Relaxed point defects in CaAl2O4 (Pnma)

Each is one defect in a periodic cell, named by the atoms that it adds and removes. Nearby atoms may have rearranged, and its site needn't be the most stable one. Unless it was free, the lattice is the bulk crystal's, which may come from another functional.

One interstitial Na atom (Al32Ca16NaO64, charge +1), loosely relaxed in r2SCAN:
113
Lattice="-8.907 -5.734 0 8.907 -5.734 0 0 -5.734 10.3134" pbc="T T T"
O -3.348 -7.885 0.179
O 5.457 -7.885 0.189
O -3.435 -5.022 0.189
O 5.473 -5.015 0.189
O -0.698 -10.748 0.748
O -0.662 -7.886 0.742
O -0.699 -5.025 0.749
O -0.695 -2.153 0.76
Al 0.569 -9.31 1.142
Al -4.914 -7.884 1.119
Al 3.721 -7.885 1.052
Al 0.569 -6.464 1.142
Al -5.171 -5.021 1.059
Al 3.737 -5.017 1.059
Al -8.462 -6.394 1.274
Al 0.44 -3.645 1.275
O 1.804 -10.764 1.591
Ca -2.251 -9.333 1.625
O 1.827 -7.886 1.575
Ca 6.568 -6.457 1.606
Ca -2.251 -6.439 1.627
O 1.802 -5.005 1.59
Ca -2.342 -3.582 1.606
O 1.666 -2.147 1.892
O -4.626 -9.319 2.223
O 4.227 -9.326 2.211
O -4.626 -6.451 2.224
O 4.226 -6.445 2.211
O -0.223 -9.321 2.931
O -0.223 -6.451 2.932
O -0.301 -12.164 2.969
O -0.301 -3.609 2.969
Ca 2.164 -9.324 3.548
Ca 2.163 -6.447 3.548
O -2.637 -10.748 3.58
O -2.624 -7.886 3.576
O 6.265 -7.886 3.571
Ca -6.734 -6.446 3.595
O -2.637 -5.023 3.582
Ca 2.172 -3.589 3.594
Al -3.877 -9.319 4.021
Al 5.019 -9.331 3.992
Al -3.877 -6.452 4.021
Al 5.02 -6.441 3.992
Al -0.746 -10.75 4.108
Al -0.723 -7.886 4.083
Al 8.162 -7.886 4.116
Al -0.746 -5.021 4.109
O 3.789 -10.755 4.403
O -5.114 -7.885 4.415
O 3.789 -7.885 4.371
O 3.789 -5.016 4.402
O 1.006 -7.886 4.941
O 1.001 -10.753 4.953
O -7.902 -7.886 4.968
O 1.001 -5.018 4.952
O -1.024 -9.319 5.35
O -1.025 -6.452 5.35
O -1.017 -12.186 5.379
O 7.89 -9.32 5.381
O -3.737 -12.185 5.872
O -3.756 -9.319 5.901
O 5.171 -9.32 5.873
O -3.756 -6.452 5.9
Al 0.727 -12.188 6.221
Al -8.179 -9.319 6.221
Al 0.697 -9.336 6.172
Al 4.012 -7.886 6.187
Al 0.697 -6.435 6.17
Al 3.919 -10.767 6.28
Al -4.989 -10.739 6.28
Al -4.998 -7.885 6.299
O 2.672 -9.341 6.636
O 2.672 -6.431 6.633
O 2.647 -12.184 6.726
O -6.259 -9.321 6.726
Ca -2.12 -13.619 6.784
Ca -2.152 -10.752 6.775
Ca 6.755 -10.755 6.775
Ca -2.16 -7.885 6.763
O 0.242 -13.62 7.392
O 0.243 -10.743 7.378
O 0.241 -7.886 7.351
O 0.243 -5.03 7.378
O -4.226 -10.763 8.081
O 4.681 -10.743 8.082
O -4.226 -7.886 8.087
O 4.714 -7.885 8.057
Ca 2.378 -7.881 8.231
O -1.799 -15.058 8.731
Ca 2.301 -13.62 8.693
O -1.799 -12.181 8.731
Ca -6.606 -10.756 8.71
Ca 2.3 -10.75 8.709
O -1.814 -9.314 8.733
O -1.813 -6.458 8.735
Al -0.535 -13.62 9.174
Al -3.696 -12.176 9.239
Al 5.173 -12.186 9.247
Al -0.545 -10.751 9.168
Al 8.363 -10.756 9.169
Al -3.733 -9.32 9.246
Al 5.21 -9.33 9.238
Al -0.573 -7.887 9.173
O 0.693 -15.062 9.575
O 0.693 -12.178 9.576
O 0.668 -9.331 9.58
O 0.67 -6.446 9.582
O -5.432 -12.229 10.129
O 3.432 -12.174 10.111
O -5.474 -9.331 10.111
O 3.477 -9.28 10.128
Na 1.921 -7.893 10.3

One interstitial Na atom (Al32Ca16NaO64, charge -1), loosely relaxed in r2SCAN:
113
Lattice="-8.907 -5.734 0 8.907 -5.734 0 0 -5.734 10.3134" pbc="T T T"
O -3.418 -7.895 0.163
O 5.469 -7.877 0.188
O -3.418 -5.005 0.163
O 5.469 -5.024 0.188
O -0.723 -10.752 0.709
O -0.689 -7.886 0.731
O -0.69 -5.015 0.731
O -0.725 -2.15 0.708
Al -5.127 -7.924 0.981
Al 3.724 -7.876 1.035
Al -8.457 -6.451 1.034
Al -5.129 -4.977 0.984
Al 3.724 -5.024 1.035
Al 0.548 -9.308 1.089
Al 0.561 -6.451 1.118
Al 0.548 -3.594 1.087
O 1.787 -10.686 1.341
O 1.786 -2.218 1.334
O 1.81 -7.88 1.503
O 1.809 -5.021 1.503
Ca -2.297 -9.319 1.606
Ca -2.28 -6.451 1.584
Ca 6.581 -6.45 1.622
Ca -2.297 -3.581 1.605
O -4.681 -9.319 2.191
O 4.227 -9.314 2.192
O 4.219 -6.45 2.207
O -4.606 -6.449 2.17
Na -6.649 -6.457 2.558
O -0.182 -12.185 2.928
O -0.221 -9.329 2.912
O -0.218 -6.45 2.911
O -0.221 -3.571 2.912
Ca 2.145 -9.327 3.489
Ca 2.15 -6.45 3.499
Ca 2.145 -3.573 3.489
O -2.643 -10.755 3.567
O -2.613 -7.885 3.556
O 6.264 -7.878 3.568
O -2.612 -5.014 3.556
Al -3.888 -9.343 4.01
Al 5.02 -9.29 4.01
Al -3.813 -6.449 3.989
Al 4.979 -6.45 4.016
Al -0.739 -10.74 4.081
Al -0.714 -7.884 4.08
Al 8.168 -7.894 4.081
Al -0.714 -5.015 4.08
O 3.875 -10.697 4.427
O -5.033 -7.934 4.425
O 3.784 -7.89 4.413
O 3.784 -5.011 4.412
Ca 2.361 -12.182 4.642
O 1.006 -7.892 4.965
O 1.006 -5.009 4.965
O 0.901 -13.651 5.067
O 0.9 -10.715 5.066
O -1.104 -12.184 5.341
O -1.058 -9.299 5.332
O 7.85 -9.334 5.332
O -1.014 -6.45 5.323
O -3.794 -12.184 5.899
O -3.755 -9.34 5.913
O 5.154 -9.294 5.915
O -3.764 -6.449 5.9
Al -8.218 -9.346 6.217
Al 0.688 -9.288 6.216
Al 0.728 -6.45 6.184
Al 0.442 -12.184 6.344
Al -5.026 -10.763 6.288
Al 3.881 -7.871 6.289
Al 3.997 -10.686 6.369
Al -4.91 -7.947 6.367
O -6.263 -9.311 6.741
O 2.644 -9.323 6.741
O 2.623 -6.45 6.727
Ca -2.206 -13.634 6.775
O 2.67 -12.183 6.796
Ca 6.778 -10.764 6.756
Ca -2.206 -10.733 6.775
Ca -2.129 -7.872 6.756
O 0.141 -13.629 7.412
O 0.141 -10.739 7.412
O 0.21 -7.88 7.365
O 0.211 -5.019 7.365
O -4.236 -10.751 8.079
O 4.712 -10.749 8.09
O -4.196 -7.885 8.09
O 4.671 -7.883 8.08
O -1.834 -15.056 8.73
Ca 2.277 -13.614 8.702
O -1.839 -12.184 8.738
Ca -6.627 -10.751 8.706
Ca 2.276 -10.754 8.701
O -1.836 -9.312 8.729
Ca 2.279 -7.885 8.707
O -1.828 -6.45 8.72
Al 8.331 -10.745 9.145
Al -0.577 -7.889 9.145
Al -0.586 -13.62 9.178
Al -3.731 -12.184 9.229
Al -0.587 -10.748 9.178
Al -3.717 -9.31 9.24
Al 5.191 -9.325 9.24
Al 5.192 -12.184 9.257
O 0.646 -15.044 9.529
O 0.644 -9.325 9.528
O 0.637 -6.45 9.513
O 0.656 -12.185 9.551
O -5.442 -12.184 10.095
O 3.444 -12.184 10.09
O -5.444 -9.299 10.072
O 3.464 -9.337 10.071

One interstitial Na atom (Al32Ca16NaO64, atomic moments summing to 0.6 μB), loosely relaxed in r2SCAN:
113
Lattice="-8.907 -5.734 0 8.907 -5.734 0 0 -5.734 10.3134" pbc="T T T"
O -3.331 -7.885 0.183
O 5.452 -7.886 0.185
O -3.431 -5.022 0.186
O 5.477 -5.015 0.186
O -0.657 -7.886 0.749
O -0.701 -10.741 0.76
O -0.702 -5.031 0.76
O -0.713 -2.152 0.774
Al 3.718 -7.885 1.047
Al 0.571 -9.311 1.141
Al -4.899 -7.886 1.117
Al 0.572 -6.461 1.141
Al -5.175 -5.025 1.052
Al 3.733 -5.013 1.053
Al -8.47 -6.396 1.275
Al 0.436 -3.643 1.275
O 1.802 -10.766 1.603
Ca -2.25 -9.331 1.629
O 1.827 -7.886 1.578
Ca 6.563 -6.453 1.605
Ca -2.25 -6.439 1.629
O 1.802 -5.005 1.603
Ca -2.345 -3.584 1.605
O 1.651 -2.151 1.902
O -4.618 -9.317 2.233
O 4.227 -9.329 2.207
O -4.617 -6.455 2.233
O 4.227 -6.443 2.208
O -0.224 -9.319 2.935
O -0.224 -6.452 2.935
O -0.307 -12.163 2.972
O -0.307 -3.609 2.971
O -2.633 -10.747 3.583
Ca 2.164 -9.322 3.556
O -2.621 -7.885 3.582
O 6.266 -7.885 3.568
Ca -6.737 -6.446 3.595
Ca 2.164 -6.449 3.556
O -2.634 -5.024 3.583
Ca 2.17 -3.591 3.595
Al -3.874 -9.318 4.024
Al 5.021 -9.331 3.991
Al -3.874 -6.453 4.025
Al 5.021 -6.441 3.991
Al -0.746 -10.75 4.113
Al -0.722 -7.886 4.089
Al 8.156 -7.886 4.12
Al -0.746 -5.022 4.114
O 3.796 -10.761 4.392
O -5.112 -7.885 4.413
O 3.8 -7.886 4.356
O 3.796 -5.01 4.392
O 0.995 -10.758 4.949
O 0.999 -7.886 4.934
O 0.995 -5.013 4.949
O -7.908 -7.886 4.966
O -1.019 -12.187 5.381
O -1.024 -9.32 5.351
O 7.888 -9.318 5.382
O -1.024 -6.451 5.351
O -3.736 -12.188 5.866
O -3.756 -9.32 5.901
O 5.171 -9.317 5.866
O -3.756 -6.452 5.901
Al 0.727 -12.187 6.221
Al -8.18 -9.319 6.222
Al 0.709 -9.331 6.175
Al 3.98 -7.886 6.184
Al 0.71 -6.441 6.175
Al 3.915 -10.759 6.269
Al -4.992 -10.747 6.269
Al -5 -7.886 6.298
O 2.675 -9.342 6.552
O 2.676 -6.43 6.552
O 2.649 -12.189 6.706
O -6.258 -9.317 6.706
Ca -2.13 -13.62 6.788
Ca -2.151 -10.753 6.781
Ca 6.756 -10.753 6.781
Ca -2.155 -7.886 6.77
O 0.244 -13.62 7.392
O 0.238 -10.742 7.375
O 0.228 -7.886 7.351
O 0.238 -5.031 7.375
O -4.22 -10.766 8.077
O 4.688 -10.74 8.077
O -4.229 -7.886 8.087
O 4.731 -7.886 8.06
Ca 2.382 -7.886 8.25
O -1.795 -15.061 8.737
Ca 2.3 -13.619 8.699
O -1.795 -12.179 8.737
Ca -6.599 -10.816 8.663
Ca 2.308 -10.69 8.663
O -1.817 -9.315 8.738
O -1.817 -6.457 8.738
Al -0.531 -13.62 9.179
Al -3.7 -12.181 9.241
Al 5.168 -12.182 9.245
Al 8.371 -10.757 9.178
Al -0.536 -10.749 9.178
Al -3.739 -9.324 9.245
Al 5.206 -9.325 9.24
Al -0.569 -7.886 9.182
O 0.692 -15.064 9.578
O 0.691 -12.177 9.579
O 0.646 -9.326 9.612
O 0.647 -6.446 9.612
O 3.434 -12.17 10.113
O -5.474 -9.336 10.113
O -5.416 -12.232 10.163
O 3.492 -9.274 10.163
Na 1.925 -7.888 10.31
